Relaxed structures: Fm-3m TiC(100) on Fm-3m Be2C(111)

7 cells of TiC(100) on 8 of Be2C(111), with [011] along [10-1]; the film is strained by +0.0% and −1.1% in the plane and +0.4% along its normal. The learned potential PET-MAD placed the film on the substrate, for up to three pairs of terminations. DFT then relaxed up to 6 Å on each side of the interface, with the rest of the substrate held and the rest of the film rigid, and the same atoms of each slab alone.

The interface (128 Be, 106 C and 42 Ti atoms), relaxed in r2SCAN+rVV10:
276
Lattice="3.0583 0 0 0 21.1884 0 0 0 44.8" pbc="T T F"
Be 1.53 0.885 6.709
Be 0 3.534 6.709
Be 1.53 6.182 6.709
Be 0 8.831 6.709
Be 1.53 11.479 6.709
Be 0 14.128 6.709
Be 1.53 16.776 6.709
Be 0 19.425 6.709
C 0.001 1.767 7.182
C 1.531 4.415 7.182
C 0.001 7.064 7.182
C 1.531 9.712 7.182
C 0.001 12.361 7.182
C 1.531 15.009 7.182
C 0.001 17.658 7.182
C 1.531 20.306 7.182
Be 0.001 0.002 7.803
Be 1.53 2.65 7.803
Be 0.001 5.299 7.803
Be 1.53 7.947 7.803
Be 0.001 10.596 7.803
Be 1.53 13.244 7.803
Be 0.001 15.893 7.803
Be 1.53 18.541 7.803
Be 0.001 1.767 9.058
Be 1.53 4.415 9.058
Be 0.001 7.064 9.058
Be 1.53 9.712 9.058
Be 0.001 12.361 9.058
Be 1.53 15.009 9.058
Be 0.001 17.658 9.058
Be 1.53 20.307 9.058
C 0 0.001 9.695
C 1.529 2.649 9.695
C 0 5.298 9.695
C 1.529 7.946 9.695
C 0 10.595 9.695
C 1.529 13.243 9.695
C 0 15.892 9.695
C 1.529 18.54 9.695
Be 1.53 0.883 10.304
Be 0 3.532 10.304
Be 1.53 6.181 10.304
Be 0 8.829 10.304
Be 1.53 11.478 10.304
Be 0 14.126 10.304
Be 1.53 16.775 10.304
Be 0 19.423 10.304
Be 0 0 11.546
Be 1.529 2.649 11.546
Be 0 5.297 11.546
Be 1.529 7.946 11.546
Be 0 10.594 11.546
Be 1.529 13.243 11.546
Be 0 15.891 11.546
Be 1.529 18.54 11.546
C 1.529 0.883 12.17
C 0 3.531 12.17
C 1.529 6.18 12.17
C 0 8.829 12.17
C 1.529 11.477 12.17
C 0 14.126 12.17
C 1.529 16.774 12.17
C 0 19.423 12.17
Be 0 1.766 12.794
Be 1.529 4.414 12.794
Be 0 7.063 12.794
Be 1.529 9.711 12.794
Be 0 12.36 12.794
Be 1.529 15.009 12.794
Be 0 17.657 12.794
Be 1.529 20.306 12.794
Be 1.529 0.883 14.043
Be 0 3.531 14.043
Be 1.529 6.18 14.043
Be 0 8.829 14.043
Be 1.529 11.477 14.043
Be 0 14.126 14.043
Be 1.529 16.774 14.043
Be 0 19.423 14.043
C 0 1.766 14.667
C 1.529 4.414 14.667
C 0 7.063 14.667
C 1.529 9.711 14.667
C 0 12.36 14.667
C 1.529 15.009 14.667
C 0 17.657 14.667
C 1.529 20.306 14.667
Be 0 0 15.291
Be 1.529 2.649 15.291
Be 0 5.297 15.291
Be 1.529 7.946 15.291
Be 0 10.594 15.291
Be 1.529 13.243 15.291
Be 0 15.891 15.291
Be 1.529 18.54 15.291
Be 0 1.766 16.54
Be 1.529 4.414 16.54
Be 0 7.063 16.54
Be 1.529 9.711 16.54
Be 0 12.36 16.54
Be 1.529 15.009 16.54
Be 0 17.657 16.54
Be 1.529 20.306 16.54
C 0 0 17.164
C 1.529 2.649 17.164
C 0 5.297 17.164
C 1.529 7.946 17.164
C 0 10.594 17.164
C 1.529 13.243 17.164
C 0 15.891 17.164
C 1.529 18.54 17.164
Be 1.529 0.883 17.788
Be 0 3.531 17.788
Be 1.529 6.18 17.788
Be 0 8.829 17.788
Be 1.529 11.477 17.788
Be 0 14.126 17.788
Be 1.529 16.774 17.788
Be 0 19.423 17.788
Be 0 0 19.037
Be 1.529 2.649 19.037
Be 0 5.297 19.037
Be 1.529 7.946 19.037
Be 0 10.594 19.037
Be 1.529 13.243 19.037
Be 0 15.891 19.037
Be 1.529 18.54 19.037
C 1.529 0.883 19.661
C 0 3.531 19.661
C 1.529 6.18 19.661
C 0 8.829 19.661
C 1.529 11.477 19.661
C 0 14.126 19.661
C 1.529 16.774 19.661
C 0 19.423 19.661
Be 0 1.766 20.285
Be 1.529 4.414 20.285
Be 0 7.063 20.285
Be 1.529 9.711 20.285
Be 0 12.36 20.285
Be 1.529 15.009 20.285
Be 0 17.657 20.285
Be 1.529 20.306 20.285
Be 3.055 8.821 21.509
Be 1.524 11.481 21.471
Be 3.054 14.132 21.489
Be 1.536 0.888 21.613
Be 3.056 3.548 21.604
Be 1.536 6.185 21.569
Be 1.533 16.762 21.551
Be 3.055 19.41 21.6
C 3.049 12.36 22.046
C 1.525 9.718 22.09
C 1.536 14.993 22.102
C 3.055 1.768 22.218
C 1.537 4.438 22.206
C 3.055 7.09 22.17
C 3.051 17.619 22.175
C 1.539 20.28 22.209
Be 3.047 10.612 22.667
Be 1.516 13.242 22.662
Be 1.522 7.974 22.78
Be 0.018 15.835 22.78
Be 1.514 2.672 22.88
Be 0.019 5.349 22.857
Be 1.51 18.472 22.858
Be 0.026 21.161 22.879
Be 1.452 9.736 23.932
Be 0.005 12.37 23.859
Be 1.522 14.896 24.024
Be 0.05 7.204 24.126
Be 0.029 1.809 24.196
Be 1.502 4.531 24.183
Be 0.011 17.531 24.165
Be 1.521 20.255 24.194
C 1.479 13.176 24.447
C 0.021 10.691 24.471
C 0.059 15.712 24.63
C 0.06 5.433 24.742
C 1.484 8.111 24.673
C 1.472 18.389 24.732
C 1.475 2.696 24.771
C 0.069 21.13 24.759
Be 1.585 11.511 24.922
Be 2.915 13.853 25.246
Be 2.823 9.158 25.319
Be 1.702 0.885 25.443
Be 2.89 3.692 25.448
Be 1.728 6.465 25.408
Be 1.683 16.478 25.39
Be 2.91 19.262 25.441
C 2.388 9.973 27.206
C 2.409 13.173 27.202
C 2.275 0.994 27.309
C 2.376 3.939 27.308
C 2.283 6.91 27.282
C 2.264 16.247 27.279
C 2.38 19.234 27.309
Ti 0.878 2.492 27.4
Ti 0.705 5.455 27.403
Ti 0.921 8.468 27.37
Ti 0.754 11.575 27.364
Ti 0.8 14.708 27.4
Ti 0.84 17.75 27.409
Ti 0.735 20.725 27.411
C 0.814 11.581 29.411
Ti 2.314 0.998 29.538
C 0.811 2.497 29.5
Ti 2.342 3.993 29.532
C 0.79 5.499 29.489
Ti 2.324 7.006 29.508
C 0.825 8.527 29.455
Ti 2.355 10.04 29.475
Ti 2.349 13.114 29.474
C 0.804 14.643 29.451
Ti 2.318 16.168 29.508
C 0.808 17.682 29.486
Ti 2.345 19.187 29.532
C 0.791 20.69 29.499
C 2.333 7.037 31.641
Ti 0.811 8.556 31.647
C 2.342 10.069 31.615
Ti 0.809 11.584 31.639
C 2.339 13.101 31.612
Ti 0.805 14.616 31.648
C 2.333 16.134 31.637
C 2.33 0.994 31.66
Ti 0.805 2.506 31.676
C 2.334 4.013 31.657
Ti 0.801 5.529 31.666
Ti 0.807 17.648 31.666
C 2.334 19.162 31.655
Ti 0.801 20.673 31.676
Ti 2.335 0.994 33.815
C 0.806 2.504 33.823
Ti 2.335 4.021 33.815
C 0.806 5.531 33.823
Ti 2.335 7.048 33.815
C 0.806 8.558 33.823
Ti 2.335 10.074 33.815
C 0.806 11.585 33.823
Ti 2.335 13.101 33.815
C 0.806 14.612 33.823
Ti 2.335 16.128 33.815
C 0.806 17.639 33.823
Ti 2.335 19.155 33.815
C 0.806 20.666 33.823
C 2.334 0.991 35.981
Ti 0.805 2.507 35.964
C 2.334 4.018 35.981
Ti 0.805 5.534 35.964
C 2.334 7.045 35.981
Ti 0.805 8.561 35.964
C 2.334 10.072 35.981
Ti 0.805 11.588 35.964
C 2.334 13.098 35.981
Ti 0.805 14.614 35.964
C 2.334 16.125 35.981
Ti 0.805 17.641 35.964
C 2.334 19.152 35.981
Ti 0.805 20.668 35.964
Ti 2.334 0.992 38.058
Ti 2.334 4.019 38.058
Ti 2.334 7.046 38.058
Ti 2.334 10.073 38.058
Ti 2.334 13.1 38.058
Ti 2.334 16.127 38.058
Ti 2.334 19.154 38.058
C 0.805 2.505 38.161
C 0.805 5.532 38.161
C 0.805 8.559 38.161
C 0.805 11.586 38.161
C 0.805 14.613 38.161
C 0.805 17.64 38.161
C 0.805 20.667 38.161

The strained slab of Fm-3m TiC(100) alone (42 C and 42 Ti atoms), relaxed in r2SCAN+rVV10:
84
Lattice="3.0583 0 0 0 21.1884 0 0 0 24" pbc="T T F"
C 2.332 0.987 6.556
C 2.332 4.014 6.556
C 2.332 7.041 6.556
C 2.332 10.068 6.556
C 2.332 13.094 6.556
C 2.332 16.121 6.556
C 2.332 19.148 6.556
Ti 0.803 2.5 6.66
Ti 0.803 5.527 6.66
Ti 0.803 8.554 6.66
Ti 0.803 11.581 6.66
Ti 0.803 14.608 6.66
Ti 0.803 17.635 6.66
Ti 0.803 20.662 6.66
C 0.803 2.5 8.739
C 0.803 5.527 8.739
C 0.803 8.554 8.739
C 0.803 11.581 8.739
C 0.803 14.608 8.739
C 0.803 17.635 8.739
C 0.803 20.662 8.739
Ti 2.332 0.987 8.773
Ti 2.333 4.014 8.773
Ti 2.333 7.041 8.773
Ti 2.333 10.068 8.773
Ti 2.333 13.095 8.773
Ti 2.332 16.122 8.773
Ti 2.332 19.148 8.773
C 2.333 0.987 10.905
Ti 0.803 2.5 10.922
C 2.333 4.013 10.905
Ti 0.803 5.527 10.922
C 2.333 7.04 10.905
Ti 0.803 8.554 10.922
C 2.333 10.067 10.905
Ti 0.803 11.581 10.922
C 2.333 13.094 10.905
Ti 0.803 14.608 10.922
C 2.333 16.121 10.905
Ti 0.803 17.635 10.922
C 2.333 19.148 10.905
Ti 0.803 20.662 10.922
Ti 2.333 0.988 13.081
C 0.804 2.498 13.089
Ti 2.333 4.015 13.081
C 0.804 5.525 13.089
Ti 2.333 7.042 13.081
C 0.804 8.552 13.089
Ti 2.333 10.069 13.081
C 0.804 11.579 13.089
Ti 2.333 13.095 13.081
C 0.804 14.606 13.089
Ti 2.333 16.122 13.081
C 0.804 17.633 13.089
Ti 2.333 19.149 13.081
C 0.804 20.66 13.089
C 2.332 0.985 15.247
Ti 0.803 2.501 15.23
C 2.332 4.012 15.247
Ti 0.803 5.528 15.23
C 2.332 7.039 15.247
Ti 0.803 8.555 15.23
C 2.332 10.066 15.247
Ti 0.803 11.582 15.23
C 2.332 13.093 15.247
Ti 0.803 14.609 15.23
C 2.332 16.12 15.247
Ti 0.803 17.636 15.23
C 2.332 19.147 15.247
Ti 0.803 20.663 15.23
Ti 2.332 0.986 17.325
Ti 2.332 4.013 17.325
Ti 2.332 7.04 17.325
Ti 2.332 10.067 17.325
Ti 2.332 13.094 17.325
Ti 2.332 16.121 17.325
Ti 2.332 19.148 17.325
C 0.803 2.499 17.428
C 0.803 5.526 17.428
C 0.803 8.553 17.428
C 0.803 11.58 17.428
C 0.803 14.607 17.428
C 0.803 17.634 17.428
C 0.803 20.661 17.428
